Relaxed structures from a DFT study of the Si vacancy at the Si core of the basal 90° Shockley partial in SiC (P63mc)

They can include metastable forms and reference structures, such as a clean host or a free molecule. Learned potentials proposed many of the starting structures, and made any amorphous part.

The defect in the dipole's cell (C448Si447), relaxed in r2SCAN:
895
Lattice="19.5304 -20.1947 -1.4829 17.7455 20.1947 1.5496 0 0 12.3107" pbc="T T T"
C 7.01 -2.977 -0.084
Si 5.33 -2.252 -0.102
C 19.085 -17.972 -0.025
Si 20.887 -17.348 -0.029
C 20.974 -15.454 -0.007
C 15.668 -15.433 -0.003
Si 17.447 -14.807 0
Si 22.769 -14.829 -0.002
C 17.492 -12.912 0.017
C 22.81 -12.924 0.023
Si 15.729 -12.281 0.02
Si 21.038 -12.288 0.022
Si 26.387 -12.319 0.045
C 10.43 -10.414 0.026
C 15.735 -10.399 0.036
C 21.052 -10.391 0.04
C 26.398 -10.402 0.05
Si 13.963 -9.779 0.036
Si 19.274 -9.759 0.041
Si 24.619 -9.75 0.047
C 8.65 -7.948 0.005
C 29.975 -7.837 0.049
Si 10.423 -7.354 0.038
C 31.809 -5.32 0.031
Si 6.935 -4.85 -0.033
Si 28.179 -4.592 0.035
C 33.717 -2.808 0.003
C 28.165 -2.626 0.005
Si 31.941 -2.155 -0.004
C 13.945 -7.899 0.052
C 19.256 -7.862 0.059
C 24.618 -7.833 0.06
Si 15.701 -7.257 0.06
Si 21.029 -7.227 0.062
Si 26.4 -7.182 0.063
C 10.415 -5.505 0.062
C 15.652 -5.373 0.083
C 20.981 -5.334 0.081
C 26.385 -5.261 0.075
Si 12.143 -4.817 0.083
Si 17.401 -4.726 0.086
Si 22.753 -4.686 0.088
C 12.088 -2.932 0.13
C 17.289 -2.833 0.107
C 22.65 -2.788 0.118
Si 15.492 -2.218 0.12
Si 20.818 -2.182 0.111
Si 26.236 -2.078 0.108
C 15.268 -0.333 0.147
C 20.61 -0.297 0.133
C 25.739 -0.283 0.053
Si 18.792 0.325 0.124
Si 10.324 -2.407 0.156
Si 13.437 0.278 0.195
Si 24.046 0.394 0.152
C 9.9 -0.573 0.452
C 8.31 -0.558 1.1
C 4.433 -2.874 1.449
Si 7.891 -2.39 1.441
C 2.922 -0.318 1.417
C 29.373 -0.188 1.426
Si 4.753 0.292 1.368
C 4.931 2.183 1.432
Si 6.774 2.766 1.438
Si 18.224 -17.337 1.515
C 23.65 -15.473 1.533
C 18.315 -15.445 1.533
Si 14.81 -14.793 1.539
Si 20.1 -14.815 1.535
Si 7.768 -7.347 1.538
C 7.78 -5.492 1.521
C 30.978 -2.756 1.538
Si 2.707 -2.213 1.454
Si 34.653 -2.186 1.536
Si 29.172 -2.082 1.525
C 34.849 -0.293 1.509
Si 36.66 0.331 1.512
Si 31.28 0.389 1.493
C 31.532 2.267 1.527
Si 33.322 2.872 1.532
Si 28.159 2.988 1.532
C 6.816 4.674 1.494
Si 29.94 5.442 1.549
Si 10.431 10.43 1.542
C 15.799 12.309 1.532
C 21.1 12.286 1.534
Si 17.583 12.933 1.529
Si 22.872 12.89 1.535
Si 12.241 12.97 1.53
C 17.64 14.826 1.509
C 22.908 14.766 1.512
Si 14.091 15.485 1.508
Si 19.431 15.454 1.503
C 19.546 17.351 1.473
Si 17.8 17.996 1.477
C 14.847 -12.905 1.556
C 20.146 -12.915 1.557
C 25.485 -12.949 1.576
Si 13.087 -12.273 1.557
Si 18.378 -12.284 1.558
Si 23.71 -12.297 1.567
C 13.088 -10.406 1.57
C 18.388 -10.394 1.576
C 23.725 -10.392 1.582
Si 11.314 -9.804 1.568
Si 16.614 -9.765 1.577
Si 21.945 -9.753 1.582
Si 27.291 -9.754 1.592
C 11.305 -7.943 1.577
C 16.593 -7.874 1.596
C 21.935 -7.847 1.598
C 27.298 -7.828 1.597
Si 13.057 -7.296 1.593
Si 18.358 -7.241 1.6
Si 23.716 -7.204 1.602
Si 29.083 -7.186 1.585
C 13.024 -5.422 1.618
C 18.304 -5.353 1.62
C 23.684 -5.3 1.62
C 29.097 -5.262 1.571
Si 9.544 -4.915 1.602
Si 14.758 -4.751 1.626
Si 20.065 -4.71 1.623
Si 30.916 -4.665 1.566
Si 25.47 -4.63 1.632
C 19.951 -2.817 1.644
Si 18.141 -2.201 1.647
C 10.513 2.084 1.648
C 15.948 2.201 1.645
C 21.269 2.235 1.636
C 26.41 2.526 1.589
Si 12.308 2.767 1.645
Si 17.711 2.837 1.633
Si 23.003 2.89 1.625
C 12.239 4.669 1.602
C 17.62 4.726 1.605
C 22.928 4.769 1.602
C 28.175 4.856 1.551
Si 8.625 5.283 1.56
Si 14.023 5.329 1.6
Si 19.384 5.367 1.6
Si 24.671 5.433 1.593
C 8.635 7.215 1.554
C 13.993 7.236 1.576
C 19.342 7.26 1.579
C 24.646 7.304 1.578
C 29.952 7.315 1.565
Si 12.205 7.86 1.568
Si 17.56 7.88 1.575
Si 22.872 7.898 1.577
Si 28.18 7.923 1.567
C 12.208 9.772 1.55
C 17.551 9.771 1.556
C 22.858 9.77 1.561
Si 15.776 10.407 1.551
Si 21.09 10.4 1.555
Si 26.399 10.383 1.566
C 9.559 -3.086 1.666
C 14.659 -2.858 1.656
C 25.411 -2.712 1.678
Si 12.874 -2.26 1.678
Si 23.541 -2.144 1.659
C 17.94 -0.315 1.662
C 23.304 -0.261 1.709
Si 16.121 0.309 1.677
Si 21.468 0.348 1.677
C 12.585 -0.378 1.76
Si 10.71 0.185 1.891
Si 7.49 0.207 2.748
C 5.615 -0.359 2.878
C 19.087 -17.972 3.05
Si 20.888 -17.347 3.047
Si 6.934 -4.85 3.045
C 7.01 -2.977 2.993
Si 5.33 -2.253 2.975
C 32.179 -0.266 3.006
Si 2.061 0.32 2.964
Si 33.994 0.345 3.039
Si 28.546 0.466 2.985
C 7.683 2.104 2.968
C 2.23 2.212 2.986
Si 4.047 2.824 2.979
Si 5.926 5.33 3.034
C 14.971 14.841 3.049
C 20.287 14.81 3.046
Si 22.068 15.424 3.042
Si 16.772 15.466 3.044
C 16.882 17.364 3.021
C 20.975 -15.453 3.07
C 15.676 -15.43 3.073
Si 17.451 -14.805 3.075
Si 22.769 -14.829 3.075
C 17.494 -12.91 3.094
C 22.811 -12.923 3.1
Si 15.732 -12.278 3.095
Si 21.038 -12.287 3.099
Si 26.387 -12.319 3.123
C 10.429 -10.412 3.104
C 15.736 -10.398 3.111
C 21.053 -10.39 3.117
C 26.399 -10.402 3.128
Si 13.964 -9.778 3.113
Si 19.274 -9.759 3.118
Si 24.62 -9.75 3.125
C 8.649 -7.947 3.083
C 13.945 -7.899 3.129
C 19.257 -7.861 3.136
C 24.62 -7.833 3.138
C 29.974 -7.835 3.129
Si 10.423 -7.354 3.116
Si 15.701 -7.258 3.137
Si 21.03 -7.227 3.139
Si 26.404 -7.184 3.139
C 10.415 -5.505 3.139
C 31.809 -5.32 3.108
Si 28.204 -4.616 3.119
C 33.72 -2.811 3.079
C 28.233 -2.691 3.096
Si 31.947 -2.155 3.07
C 34.178 2.234 3.062
C 28.915 2.325 3.083
Si 9.545 2.69 3.138
Si 30.701 2.904 3.074
C 9.527 4.623 3.117
C 14.94 4.708 3.144
C 20.283 4.74 3.143
C 25.557 4.831 3.135
C 30.781 4.789 3.088
Si 11.321 5.293 3.131
Si 16.713 5.353 3.139
Si 22.037 5.386 3.138
Si 27.305 5.466 3.099
C 11.311 7.216 3.109
C 16.673 7.251 3.117
C 21.998 7.271 3.118
C 27.297 7.328 3.104
Si 9.53 7.86 3.094
Si 14.886 7.871 3.112
Si 20.222 7.886 3.115
Si 25.523 7.916 3.112
C 9.537 9.782 3.082
C 14.883 9.77 3.093
C 20.208 9.77 3.097
C 25.513 9.777 3.105
Si 13.105 10.413 3.087
Si 18.438 10.405 3.091
Si 23.739 10.39 3.097
C 13.126 12.325 3.071
C 18.457 12.301 3.071
C 23.74 12.263 3.079
Si 14.918 12.944 3.067
Si 20.233 12.921 3.069
C 15.651 -5.374 3.16
C 20.982 -5.334 3.157
C 26.4 -5.267 3.151
Si 12.143 -4.817 3.161
Si 17.401 -4.726 3.163
Si 22.754 -4.684 3.161
C 12.088 -2.932 3.208
C 17.288 -2.834 3.184
C 22.65 -2.789 3.182
Si 10.323 -2.407 3.233
Si 15.491 -2.219 3.196
Si 20.821 -2.186 3.181
Si 26.4 -2.042 3.19
C 15.267 -0.334 3.224
C 20.616 -0.302 3.197
Si 18.797 0.324 3.195
Si 24.243 0.432 3.185
C 13.252 2.169 3.196
C 18.621 2.216 3.174
C 23.895 2.279 3.17
Si 15.027 2.817 3.178
Si 20.373 2.855 3.167
Si 25.598 2.953 3.176
Si 13.436 0.278 3.272
C 26.52 -0.163 3.353
C 9.9 -0.574 3.529
C 8.31 -0.558 4.178
Si 4.752 0.292 4.446
C 4.433 -2.873 4.527
Si 7.891 -2.39 4.519
Si 2.707 -2.213 4.531
C 2.921 -0.318 4.494
C 29.56 -0.212 4.452
Si 31.359 0.377 4.539
C 4.931 2.183 4.509
Si 6.774 2.766 4.516
C 19.547 17.351 4.55
C 17.991 19.891 4.53
Si 18.23 -17.334 4.592
C 23.651 -15.473 4.61
C 18.319 -15.442 4.61
Si 14.831 -14.772 4.616
Si 20.102 -14.813 4.613
C 14.857 -12.891 4.634
C 20.147 -12.914 4.634
Si 13.091 -12.269 4.635
Si 18.38 -12.283 4.636
Si 23.71 -12.297 4.645
C 13.089 -10.403 4.648
Si 11.314 -9.803 4.645
Si 7.768 -7.346 4.615
C 7.78 -5.491 4.599
C 31.003 -2.77 4.629
Si 34.657 -2.187 4.612
Si 29.216 -2.079 4.61
C 34.855 -0.293 4.578
Si 36.664 0.332 4.586
C 31.557 2.266 4.597
Si 33.336 2.876 4.602
Si 28.152 3.028 4.642
C 6.816 4.674 4.572
C 28.174 4.875 4.635
Si 8.625 5.283 4.638
Si 29.942 5.451 4.632
C 8.635 7.215 4.632
C 29.952 7.321 4.644
Si 12.205 7.86 4.646
Si 28.18 7.925 4.645
C 12.208 9.773 4.628
C 17.551 9.771 4.633
C 22.857 9.77 4.638
Si 10.43 10.431 4.621
Si 15.776 10.407 4.628
Si 21.089 10.4 4.632
Si 26.398 10.385 4.643
C 15.799 12.309 4.609
C 21.1 12.286 4.612
Si 17.583 12.933 4.606
Si 22.871 12.89 4.612
Si 12.24 12.97 4.607
C 17.64 14.826 4.586
C 22.908 14.767 4.589
Si 14.092 15.484 4.585
Si 19.431 15.454 4.58
Si 17.801 17.995 4.553
C 25.485 -12.949 4.654
C 18.389 -10.393 4.653
C 23.725 -10.391 4.659
Si 16.614 -9.764 4.654
Si 21.944 -9.753 4.659
Si 27.292 -9.753 4.67
C 11.305 -7.942 4.655
C 16.593 -7.874 4.673
C 21.935 -7.847 4.675
C 27.299 -7.827 4.676
Si 13.057 -7.296 4.67
Si 18.358 -7.241 4.677
Si 23.716 -7.204 4.678
Si 29.084 -7.186 4.672
C 13.024 -5.422 4.696
C 18.305 -5.353 4.697
C 23.684 -5.301 4.692
C 29.102 -5.261 4.665
Si 9.544 -4.915 4.679
Si 14.758 -4.751 4.703
Si 20.066 -4.711 4.699
Si 30.926 -4.671 4.65
Si 25.469 -4.629 4.686
C 9.559 -3.085 4.744
C 14.659 -2.859 4.734
C 19.952 -2.818 4.716
C 25.406 -2.712 4.699
Si 18.142 -2.201 4.721
Si 23.547 -2.147 4.707
C 17.942 -0.316 4.732
C 23.362 -0.26 4.716
Si 21.493 0.348 4.712
C 10.512 2.084 4.725
C 15.948 2.201 4.721
C 21.273 2.233 4.705
C 26.426 2.394 4.748
Si 12.308 2.767 4.722
Si 17.712 2.837 4.707
Si 23.007 2.88 4.711
C 12.239 4.669 4.679
C 17.62 4.726 4.682
C 22.929 4.764 4.679
Si 14.023 5.329 4.677
Si 19.384 5.367 4.677
Si 24.669 5.436 4.671
C 13.993 7.237 4.654
C 19.341 7.26 4.656
C 24.646 7.306 4.653
Si 17.56 7.88 4.653
Si 22.871 7.899 4.653
Si 12.874 -2.26 4.756
C 12.584 -0.378 4.838
Si 16.122 0.309 4.751
Si 10.709 0.185 4.968
Si 26.707 0.567 5.053
Si 7.49 0.207 5.826
C 5.614 -0.359 5.956
Si 2.06 0.321 6.042
Si 28.853 0.569 5.991
C 7.682 2.104 6.045
C 19.089 -17.97 6.129
Si 20.889 -17.346 6.126
C 20.976 -15.452 6.148
Si 6.934 -4.85 6.123
C 7.01 -2.977 6.071
Si 5.33 -2.252 6.053
C 32.216 -0.267 6.081
Si 34.015 0.346 6.115
C 2.229 2.212 6.064
C 34.189 2.237 6.138
Si 4.047 2.825 6.056
Si 30.77 2.956 6.148
Si 5.926 5.33 6.112
C 13.126 12.325 6.148
C 18.457 12.301 6.148
Si 14.918 12.943 6.145
Si 20.233 12.921 6.146
C 14.972 14.84 6.127
C 20.287 14.81 6.124
Si 22.068 15.425 6.119
Si 16.773 15.466 6.121
C 16.885 17.364 6.098
C 15.685 -15.424 6.151
Si 17.457 -14.801 6.154
Si 22.77 -14.829 6.153
C 17.497 -12.907 6.172
C 22.811 -12.923 6.178
Si 15.735 -12.274 6.175
Si 21.039 -12.287 6.177
Si 26.387 -12.318 6.2
C 10.429 -10.41 6.182
C 15.737 -10.394 6.191
C 21.052 -10.39 6.194
C 26.398 -10.401 6.206
Si 13.964 -9.777 6.191
Si 19.274 -9.759 6.196
Si 24.62 -9.749 6.202
C 8.649 -7.946 6.16
C 13.945 -7.898 6.207
C 19.256 -7.861 6.213
C 24.618 -7.831 6.215
C 29.976 -7.837 6.21
Si 10.423 -7.354 6.193
Si 15.701 -7.257 6.215
Si 21.03 -7.227 6.217
Si 26.402 -7.179 6.215
C 10.415 -5.505 6.217
C 15.652 -5.373 6.237
C 20.982 -5.333 6.233
C 26.388 -5.255 6.225
C 31.815 -5.325 6.19
Si 12.143 -4.817 6.239
Si 17.401 -4.726 6.24
Si 22.754 -4.684 6.233
Si 28.185 -4.586 6.197
C 22.653 -2.785 6.245
C 33.732 -2.815 6.16
C 28.178 -2.615 6.173
Si 31.965 -2.156 6.151
C 18.619 2.216 6.247
C 29.025 2.421 6.154
Si 9.545 2.69 6.216
Si 20.37 2.852 6.241
C 9.527 4.623 6.195
C 14.94 4.708 6.221
C 20.281 4.739 6.218
C 25.542 4.847 6.216
C 30.814 4.826 6.165
Si 11.321 5.293 6.209
Si 16.713 5.353 6.216
Si 22.034 5.386 6.213
Si 27.298 5.476 6.18
C 11.311 7.216 6.187
C 16.673 7.251 6.194
C 21.998 7.272 6.194
C 27.294 7.335 6.183
Si 9.53 7.86 6.171
Si 14.886 7.87 6.19
Si 20.221 7.886 6.192
Si 25.52 7.92 6.19
C 9.537 9.782 6.161
C 14.883 9.77 6.17
C 20.208 9.77 6.174
C 25.511 9.78 6.183
Si 13.105 10.412 6.164
Si 18.438 10.405 6.169
Si 23.738 10.391 6.175
C 23.74 12.264 6.157
C 12.088 -2.932 6.286
C 17.289 -2.833 6.259
Si 10.323 -2.407 6.311
Si 15.492 -2.219 6.273
Si 20.822 -2.184 6.25
Si 26.24 -2.078 6.274
C 15.268 -0.334 6.299
C 20.63 -0.298 6.253
Si 13.437 0.278 6.349
Si 18.802 0.325 6.26
Si 24.081 0.373 6.326
C 13.252 2.169 6.273
C 23.871 2.265 6.261
Si 15.027 2.816 6.255
Si 25.566 2.989 6.259
C 25.849 -0.233 6.459
C 9.9 -0.573 6.607
C 8.31 -0.558 7.255
C 29.636 -0.2 7.527
Si 4.751 0.293 7.524
C 4.432 -2.873 7.605
Si 7.891 -2.39 7.597
Si 2.706 -2.212 7.61
C 2.919 -0.317 7.573
Si 31.411 0.384 7.619
C 4.93 2.183 7.587
Si 6.773 2.766 7.594
C 6.816 4.674 7.649
C 19.547 17.351 7.628
Si 17.801 17.996 7.631
C 17.99 19.892 7.608
Si 18.233 -17.334 7.673
C 23.65 -15.473 7.688
C 18.321 -15.442 7.69
Si 14.828 -14.776 7.692
Si 20.103 -14.813 7.691
C 14.855 -12.893 7.71
C 20.148 -12.914 7.712
C 25.485 -12.949 7.732
Si 13.091 -12.269 7.712
Si 18.381 -12.283 7.714
Si 23.709 -12.297 7.722
C 13.089 -10.403 7.727
C 18.389 -10.393 7.731
C 23.725 -10.391 7.737
Si 11.314 -9.803 7.724
Si 16.615 -9.763 7.734
Si 21.942 -9.755 7.737
Si 27.291 -9.752 7.747
C 11.305 -7.942 7.733
Si 7.768 -7.346 7.693
Si 13.058 -7.296 7.748
Si 29.082 -7.179 7.745
C 7.78 -5.491 7.676
C 29.096 -5.246 7.736
Si 30.925 -4.667 7.725
C 30.998 -2.767 7.699
Si 34.661 -2.187 7.692
Si 29.212 -2.058 7.676
C 34.859 -0.292 7.663
Si 36.666 0.333 7.667
C 31.585 2.275 7.677
Si 33.354 2.882 7.683
Si 28.167 3.033 7.698
C 28.177 4.88 7.708
Si 8.625 5.283 7.716
Si 24.659 5.446 7.747
Si 29.947 5.457 7.706
C 8.635 7.215 7.71
C 13.994 7.236 7.732
C 19.341 7.259 7.733
C 24.641 7.313 7.732
C 29.953 7.326 7.721
Si 12.205 7.86 7.724
Si 17.56 7.88 7.73
Si 22.868 7.902 7.731
Si 28.18 7.928 7.723
C 12.208 9.772 7.706
C 17.551 9.771 7.711
C 22.855 9.773 7.716
Si 10.431 10.43 7.7
Si 15.776 10.406 7.706
Si 21.088 10.401 7.71
Si 26.398 10.386 7.721
C 15.799 12.309 7.687
C 21.099 12.287 7.689
Si 17.583 12.933 7.684
Si 22.871 12.891 7.69
Si 12.243 12.967 7.687
C 17.641 14.826 7.664
C 22.907 14.767 7.667
Si 14.097 15.482 7.665
Si 19.431 15.454 7.658
C 16.593 -7.873 7.751
C 21.931 -7.85 7.753
C 27.297 -7.823 7.752
Si 18.358 -7.24 7.755
Si 23.71 -7.209 7.756
C 13.025 -5.422 7.774
C 18.305 -5.352 7.774
C 23.671 -5.31 7.771
Si 9.544 -4.915 7.757
Si 14.759 -4.751 7.781
Si 20.066 -4.71 7.775
Si 25.451 -4.649 7.776
C 9.559 -3.085 7.822
C 14.661 -2.858 7.811
C 19.954 -2.815 7.789
C 25.36 -2.753 7.805
Si 12.875 -2.26 7.834
Si 18.143 -2.2 7.797
Si 23.502 -2.155 7.802
C 17.944 -0.314 7.804
C 23.228 -0.276 7.841
Si 16.123 0.309 7.825
Si 21.435 0.342 7.814
C 10.513 2.084 7.803
C 15.947 2.201 7.797
C 21.252 2.232 7.787
C 26.432 2.398 7.786
Si 12.309 2.767 7.8
Si 17.71 2.837 7.784
Si 22.985 2.883 7.786
C 12.239 4.669 7.757
C 17.619 4.726 7.758
C 22.92 4.768 7.757
Si 14.024 5.329 7.755
Si 19.382 5.366 7.753
C 12.586 -0.378 7.915
Si 10.71 0.185 8.046
Si 26.635 0.55 8.008
Si 7.49 0.207 8.903
C 5.615 -0.359 9.033
Si 28.821 0.55 9.006
C 7.01 -2.977 9.149
Si 5.33 -2.252 9.131
Si 2.058 0.321 9.123
C 7.683 2.104 9.123
C 2.228 2.212 9.144
Si 4.046 2.825 9.135
C 19.085 -17.971 9.212
Si 20.887 -17.347 9.206
C 20.974 -15.453 9.227
C 15.68 -15.427 9.228
Si 17.454 -14.803 9.232
Si 22.769 -14.829 9.232
C 17.495 -12.909 9.25
C 8.65 -7.947 9.239
Si 6.934 -4.85 9.2
C 33.728 -2.814 9.236
C 28.169 -2.61 9.242
Si 31.959 -2.155 9.228
C 32.218 -0.266 9.177
Si 34.016 0.348 9.204
C 34.194 2.238 9.221
C 29.004 2.398 9.217
Si 30.761 2.945 9.218
C 30.808 4.818 9.239
Si 5.925 5.33 9.19
Si 9.53 7.86 9.249
C 9.537 9.782 9.238
C 14.883 9.77 9.248
Si 13.106 10.412 9.243
Si 18.437 10.405 9.247
C 13.128 12.323 9.228
C 18.456 12.301 9.226
C 23.739 12.264 9.234
Si 14.919 12.942 9.224
Si 20.233 12.921 9.224
C 14.974 14.839 9.206
C 20.286 14.81 9.202
Si 22.068 15.425 9.197
Si 16.775 15.465 9.2
C 16.888 17.363 9.177
C 22.811 -12.923 9.256
Si 15.733 -12.276 9.252
Si 21.038 -12.288 9.255
Si 26.387 -12.318 9.278
C 10.429 -10.412 9.26
C 15.736 -10.396 9.269
C 21.052 -10.392 9.273
C 26.398 -10.4 9.283
Si 13.964 -9.777 9.269
Si 19.273 -9.76 9.275
Si 24.619 -9.75 9.28
C 13.945 -7.898 9.285
C 19.254 -7.863 9.292
C 24.617 -7.833 9.293
C 29.974 -7.833 9.285
Si 10.423 -7.354 9.271
Si 15.701 -7.257 9.293
Si 21.026 -7.229 9.295
Si 26.401 -7.184 9.294
C 10.415 -5.505 9.295
C 15.653 -5.373 9.316
C 20.975 -5.337 9.312
C 26.387 -5.265 9.305
C 31.812 -5.323 9.266
Si 12.143 -4.817 9.316
Si 17.402 -4.725 9.318
Si 22.745 -4.691 9.317
Si 28.181 -4.584 9.27
C 17.293 -2.831 9.338
C 22.631 -2.797 9.338
Si 20.806 -2.184 9.336
Si 26.228 -2.079 9.346
C 20.584 -0.301 9.348
Si 18.782 0.324 9.347
C 18.609 2.216 9.327
C 23.864 2.267 9.326
Si 9.545 2.69 9.293
Si 15.027 2.816 9.333
Si 20.358 2.855 9.32
Si 25.561 2.986 9.307
C 9.527 4.623 9.273
C 14.94 4.708 9.299
C 20.276 4.741 9.297
C 25.54 4.846 9.282
Si 11.321 5.293 9.286
Si 16.714 5.352 9.294
Si 22.028 5.389 9.29
Si 27.296 5.476 9.252
C 11.311 7.216 9.264
C 16.674 7.251 9.272
C 21.995 7.274 9.272
C 27.293 7.335 9.26
Si 14.887 7.87 9.268
Si 20.22 7.887 9.27
Si 25.519 7.922 9.267
C 20.207 9.771 9.252
C 25.511 9.781 9.261
Si 23.737 10.392 9.253
C 12.088 -2.932 9.363
Si 10.324 -2.407 9.389
Si 15.494 -2.218 9.351
C 15.272 -0.333 9.377
Si 13.439 0.278 9.426
Si 24.046 0.374 9.395
C 13.252 2.169 9.351
C 25.837 -0.223 9.473
C 9.9 -0.573 9.685
C 8.31 -0.558 10.333
C 29.573 -0.198 10.601
Si 4.752 0.292 10.601
C 4.432 -2.873 10.682
Si 7.891 -2.39 10.674
Si 2.707 -2.213 10.688
C 2.921 -0.317 10.651
Si 31.368 0.384 10.698
C 4.931 2.183 10.665
Si 6.774 2.766 10.672
C 6.816 4.674 10.727
C 17.641 14.826 10.743
C 22.907 14.767 10.745
Si 14.095 15.482 10.742
Si 19.431 15.454 10.736
C 19.546 17.352 10.707
Si 17.8 17.996 10.711
C 17.986 19.893 10.691
Si 18.222 -17.337 10.753
C 23.65 -15.473 10.766
C 18.314 -15.445 10.768
Si 14.821 -14.782 10.769
Si 20.1 -14.815 10.77
C 14.852 -12.898 10.787
C 20.146 -12.915 10.79
C 25.485 -12.949 10.809
Si 13.089 -12.273 10.79
Si 18.378 -12.284 10.793
Si 23.709 -12.297 10.8
C 13.088 -10.406 10.804
C 18.388 -10.395 10.81
C 23.725 -10.392 10.815
Si 11.314 -9.804 10.801
Si 16.614 -9.765 10.812
Si 21.942 -9.755 10.815
Si 27.291 -9.752 10.826
C 11.305 -7.942 10.811
C 16.592 -7.874 10.829
C 21.93 -7.851 10.831
C 27.296 -7.825 10.831
Si 7.768 -7.347 10.771
Si 13.058 -7.296 10.826
Si 18.357 -7.241 10.834
Si 23.709 -7.211 10.835
Si 29.08 -7.18 10.821
C 7.78 -5.491 10.754
C 29.093 -5.247 10.81
Si 9.544 -4.915 10.835
Si 30.92 -4.667 10.8
C 30.988 -2.766 10.773
Si 34.654 -2.186 10.772
Si 29.197 -2.063 10.751
C 34.843 -0.291 10.755
Si 36.658 0.333 10.752
C 31.57 2.271 10.752
C 26.415 2.408 10.836
Si 33.344 2.879 10.76
Si 28.156 3.026 10.765
C 12.24 4.669 10.835
C 17.619 4.726 10.839
C 22.918 4.77 10.831
C 28.174 4.872 10.781
Si 8.625 5.283 10.793
Si 14.024 5.329 10.833
Si 19.383 5.367 10.833
Si 24.658 5.445 10.817
Si 29.943 5.452 10.78
C 8.634 7.214 10.787
C 13.994 7.236 10.809
C 19.341 7.26 10.812
C 24.641 7.312 10.807
C 29.952 7.322 10.797
Si 12.205 7.86 10.801
Si 17.56 7.88 10.808
Si 22.868 7.902 10.808
Si 28.179 7.925 10.801
C 12.207 9.773 10.784
C 17.551 9.771 10.789
C 22.856 9.773 10.794
Si 10.43 10.432 10.776
Si 15.777 10.406 10.784
Si 21.088 10.401 10.788
Si 26.398 10.385 10.799
C 15.799 12.309 10.766
C 21.099 12.287 10.767
Si 17.583 12.933 10.762
Si 22.871 12.891 10.768
Si 12.242 12.969 10.764
C 13.024 -5.422 10.851
C 18.304 -5.352 10.853
C 23.669 -5.312 10.851
Si 14.759 -4.751 10.859
Si 20.065 -4.71 10.857
Si 25.449 -4.654 10.852
C 9.559 -3.085 10.899
C 14.661 -2.857 10.889
C 19.952 -2.815 10.879
C 25.354 -2.76 10.877
Si 12.875 -2.26 10.911
Si 18.141 -2.199 10.881
Si 23.499 -2.151 10.881
C 17.94 -0.314 10.895
C 23.209 -0.273 10.916
Si 16.121 0.309 10.91
Si 21.422 0.343 10.891
C 10.513 2.084 10.881
C 15.947 2.201 10.878
C 21.247 2.234 10.862
Si 12.309 2.767 10.878
Si 17.709 2.837 10.866
Si 22.98 2.886 10.854
C 12.586 -0.377 10.993
Si 26.59 0.569 11.037
Si 10.71 0.185 11.123
Si 7.49 0.207 11.981
C 5.615 -0.359 12.111
Si 28.733 0.544 12.096
Si 2.06 0.32 12.199
C 7.683 2.104 12.201
C 2.229 2.212 12.221
Si 4.047 2.824 12.213
C 32.147 -0.262 12.275
Si 33.98 0.348 12.291
C 34.174 2.236 12.303
C 28.987 2.382 12.284
Si 30.743 2.936 12.292
C 30.8 4.81 12.315
Si 5.925 5.329 12.267
Si 27.299 5.464 12.331
C 11.311 7.216 12.342
C 27.296 7.327 12.339
Si 9.53 7.86 12.326
Si 14.886 7.87 12.345
Si 20.221 7.887 12.348
Si 25.521 7.916 12.346
C 9.537 9.782 12.315
C 14.883 9.77 12.326
C 20.208 9.77 12.33
C 25.512 9.777 12.339
Si 13.105 10.412 12.32
Si 18.438 10.405 12.324
Si 23.739 10.39 12.33
C 13.127 12.325 12.305
C 18.457 12.301 12.304
C 23.74 12.263 12.312
Si 14.918 12.943 12.301
Si 20.233 12.921 12.302
C 14.972 14.841 12.284
C 20.287 14.81 12.28
Si 22.068 15.425 12.275
Si 16.773 15.466 12.278
C 16.883 17.365 12.255
C 13.252 2.169 12.429
C 18.617 2.216 12.409
C 23.854 2.274 12.392
Si 9.545 2.69 12.371
Si 15.027 2.816 12.412
Si 20.367 2.854 12.402
Si 25.551 2.982 12.362
C 9.527 4.623 12.35
C 14.94 4.708 12.378
C 20.281 4.74 12.377
C 25.538 4.849 12.353
Si 11.321 5.293 12.364
Si 16.714 5.353 12.373
Si 22.034 5.388 12.37
C 16.673 7.251 12.35
C 21.998 7.273 12.351
C 17.99 19.891 13.767
